Relaxed point defects in Ti3NbC4 (Cmmm)

Each is one defect in a periodic cell, named by the atoms that it adds and removes. Nearby atoms may have rearranged, and its site needn't be the most stable one. Unless it was free, the lattice is the bulk crystal's, which may come from another functional.

One interstitial He atom (C8HeNb2Ti6), relaxed in r2SCAN with the lattice free:
17
Lattice="-3.1144 -4.4023 -3.1533 3.1144 -4.4023 -3.1533 -3.1144 -4.4023 3.1533" pbc="T T T"
Nb 0.003 -4.428 -3.15
C 0.003 -6.68 -3.121
C -1.527 -8.847 -1.587
Ti -1.488 -6.673 -1.587
Ti 1.495 -6.673 -1.587
He -3.111 -5.854 -1.587
C -1.554 -4.436 -1.587
C 1.561 -4.436 -1.587
Ti -1.524 -2.27 -1.587
Ti 1.531 -2.27 -1.587
C 0.004 -2.304 -0.169
C 0.003 -6.68 -0.052
Nb 0.003 -4.428 -0.023
C -3.111 -6.707 0.149
Ti -3.111 -4.4 0.057
C -1.581 -4.445 1.567
Ti -3.111 -4.4 3.076
